Relaxed structures: Ag(111) on Ti-ended CaTiO3(010) (orthorhombic perovskite structure)

The metal film is strained to fit the substrate, and the learned potential PET-MAD placed it. DFT then relaxed the substrate's upper half and the film's two nearest planes, with the rest of the film rigid.

The substrate's slab alone (32 Ca, 96 O and 32 Ti atoms), relaxed in r2SCAN+rVV10:
160
Lattice="10.701 0 0 0 10.8694 0 0 0 34.0492" pbc="T T F"
O 3.022 2.584 5.5
O 8.372 2.584 5.5
O 5.005 5.302 5.5
O 10.356 5.302 5.5
O 3.022 8.019 5.5
O 8.372 8.019 5.5
O 5.005 10.736 5.5
O 10.356 10.736 5.5
Ca 2.761 0.269 5.69
Ca 8.112 0.269 5.69
Ca 5.267 2.986 5.691
Ca 10.617 2.986 5.691
Ca 2.761 5.704 5.69
Ca 8.112 5.704 5.69
Ca 5.267 8.421 5.691
Ca 10.617 8.421 5.691
O 1.079 1.613 7.121
O 6.429 1.613 7.121
O 1.599 4.331 7.121
O 6.949 4.331 7.121
O 1.079 7.048 7.121
O 6.429 7.048 7.121
O 1.599 9.766 7.121
O 6.949 9.766 7.121
Ti 0.002 0.054 7.351
Ti 5.352 0.054 7.351
Ti 2.675 2.772 7.351
Ti 8.026 2.772 7.351
Ti 0.002 5.489 7.351
Ti 5.352 5.489 7.351
Ti 2.675 8.206 7.351
Ti 8.026 8.206 7.351
O 3.757 1.084 7.67
O 9.107 1.084 7.67
O 4.271 3.801 7.67
O 9.622 3.801 7.67
O 3.757 6.518 7.67
O 9.107 6.518 7.67
O 4.271 9.235 7.67
O 9.622 9.235 7.67
O 0.398 0.097 9.313
O 5.749 0.097 9.313
Ca 5.316 2.488 9.345
Ca 10.667 2.488 9.345
O 2.278 2.814 9.313
O 7.628 2.814 9.313
Ca 2.71 5.206 9.345
Ca 8.061 5.206 9.345
O 0.398 5.531 9.313
O 5.749 5.531 9.313
Ca 5.316 7.923 9.345
Ca 10.667 7.923 9.345
O 2.278 8.249 9.313
O 7.628 8.249 9.313
Ca 2.71 10.64 9.345
Ca 8.061 10.64 9.345
O 3.794 1.139 10.911
O 9.144 1.139 10.911
O 4.232 3.857 10.911
O 9.583 3.857 10.911
O 3.794 6.574 10.911
O 9.144 6.574 10.911
O 4.232 9.291 10.911
O 9.583 9.291 10.911
Ti 2.67 2.702 11.201
Ti 8.021 2.702 11.201
Ti 0.005 5.419 11.201
Ti 5.355 5.419 11.201
Ti 2.67 8.137 11.201
Ti 8.021 8.137 11.201
Ti 0.005 10.854 11.201
Ti 5.355 10.854 11.201
O 1.117 1.579 11.523
O 6.468 1.579 11.523
O 1.558 4.296 11.523
O 6.908 4.296 11.523
O 1.117 7.013 11.523
O 6.468 7.013 11.523
O 1.558 9.731 11.523
O 6.908 9.731 11.523
Ca 2.619 0.235 13.14
Ca 7.97 0.235 13.14
O 3.101 2.604 13.118
O 8.451 2.604 13.118
Ca 0.055 2.952 13.139
Ca 5.405 2.952 13.139
O 4.923 5.322 13.118
O 10.274 5.322 13.118
Ca 2.619 5.67 13.14
Ca 7.97 5.67 13.14
O 3.101 8.039 13.118
O 8.451 8.039 13.118
Ca 0.055 8.387 13.139
Ca 5.405 8.387 13.139
O 4.923 10.756 13.118
O 10.274 10.756 13.118
O 1.13 1.533 14.683
O 6.48 1.533 14.683
O 1.543 4.25 14.683
O 6.893 4.25 14.683
O 1.13 6.967 14.683
O 6.48 6.967 14.683
O 1.543 9.685 14.683
O 6.893 9.685 14.683
Ti 5.329 0.068 14.989
Ti 10.679 0.068 14.989
Ti 2.694 2.785 14.989
Ti 8.044 2.785 14.989
Ti 5.329 5.502 14.989
Ti 10.679 5.502 14.989
Ti 2.694 8.22 14.989
Ti 8.044 8.22 14.989
O 3.797 1.116 15.343
O 9.148 1.116 15.343
O 4.226 3.834 15.343
O 9.576 3.834 15.343
O 3.797 6.551 15.343
O 9.148 6.551 15.343
O 4.226 9.268 15.343
O 9.576 9.268 15.343
O 0.432 0.071 16.919
O 5.783 0.071 16.919
O 2.24 2.788 16.919
O 7.591 2.788 16.919
O 0.432 5.506 16.919
O 5.783 5.506 16.919
O 2.24 8.223 16.919
O 7.591 8.223 16.919
Ca 5.258 2.539 17.064
Ca 10.608 2.539 17.064
Ca 2.764 5.256 17.064
Ca 8.115 5.256 17.064
Ca 5.258 7.974 17.064
Ca 10.608 7.974 17.064
Ca 2.764 10.691 17.064
Ca 8.115 10.691 17.064
O 3.883 1.285 18.558
O 9.233 1.285 18.558
O 4.139 4.002 18.558
O 9.49 4.002 18.558
O 3.883 6.719 18.558
O 9.233 6.719 18.558
O 4.139 9.437 18.558
O 9.49 9.437 18.558
Ti 2.574 2.629 18.724
Ti 7.925 2.629 18.724
Ti 0.097 5.346 18.724
Ti 5.448 5.346 18.724
Ti 2.574 8.063 18.724
Ti 7.925 8.063 18.724
Ti 0.097 10.781 18.724
Ti 5.448 10.781 18.724
O 1.166 1.545 19.09
O 6.517 1.545 19.09
O 1.506 4.262 19.089
O 6.856 4.262 19.089
O 1.166 6.98 19.09
O 6.517 6.98 19.09
O 1.506 9.697 19.089
O 6.856 9.697 19.089

The strained film alone (60 Ag atoms), relaxed in r2SCAN+rVV10:
60
Lattice="10.701 0 0 0 10.8694 0 0 0 34.0492" pbc="T T F"
Ag 3.826 0.081 21.463
Ag 6.679 0.806 21.463
Ag 9.533 1.53 21.463
Ag 1.686 2.255 21.463
Ag 4.539 2.98 21.463
Ag 7.393 3.704 21.463
Ag 10.246 4.429 21.463
Ag 2.399 5.154 21.463
Ag 5.253 5.878 21.463
Ag 8.106 6.603 21.463
Ag 0.259 7.327 21.463
Ag 3.113 8.052 21.463
Ag 5.966 8.777 21.463
Ag 8.82 9.501 21.463
Ag 0.972 10.226 21.463
Ag 8.318 0.274 23.723
Ag 0.471 0.999 23.723
Ag 3.324 1.724 23.723
Ag 6.178 2.448 23.723
Ag 9.032 3.173 23.723
Ag 1.184 3.897 23.723
Ag 4.038 4.622 23.723
Ag 6.891 5.347 23.723
Ag 9.745 6.072 23.723
Ag 1.898 6.796 23.723
Ag 4.751 7.521 23.723
Ag 7.605 8.245 23.723
Ag 10.458 8.97 23.723
Ag 2.611 9.695 23.723
Ag 5.465 10.419 23.723
Ag 2.101 0.46 25.982
Ag 4.954 1.185 25.982
Ag 7.808 1.909 25.982
Ag 10.662 2.634 25.982
Ag 2.814 3.358 25.982
Ag 5.668 4.083 25.982
Ag 8.521 4.808 25.982
Ag 0.674 5.532 25.982
Ag 3.528 6.257 25.982
Ag 6.381 6.982 25.982
Ag 9.235 7.706 25.982
Ag 1.387 8.431 25.982
Ag 4.241 9.155 25.982
Ag 7.095 9.88 25.982
Ag 9.948 10.605 25.982
Ag 6.619 0.702 28.335
Ag 9.473 1.426 28.335
Ag 1.625 2.151 28.335
Ag 4.479 2.875 28.335
Ag 7.332 3.6 28.335
Ag 10.186 4.325 28.335
Ag 2.339 5.049 28.335
Ag 5.192 5.774 28.335
Ag 8.046 6.498 28.335
Ag 0.198 7.223 28.335
Ag 3.052 7.948 28.335
Ag 5.906 8.672 28.335
Ag 8.759 9.397 28.335
Ag 0.912 10.122 28.335
Ag 3.765 10.846 28.335
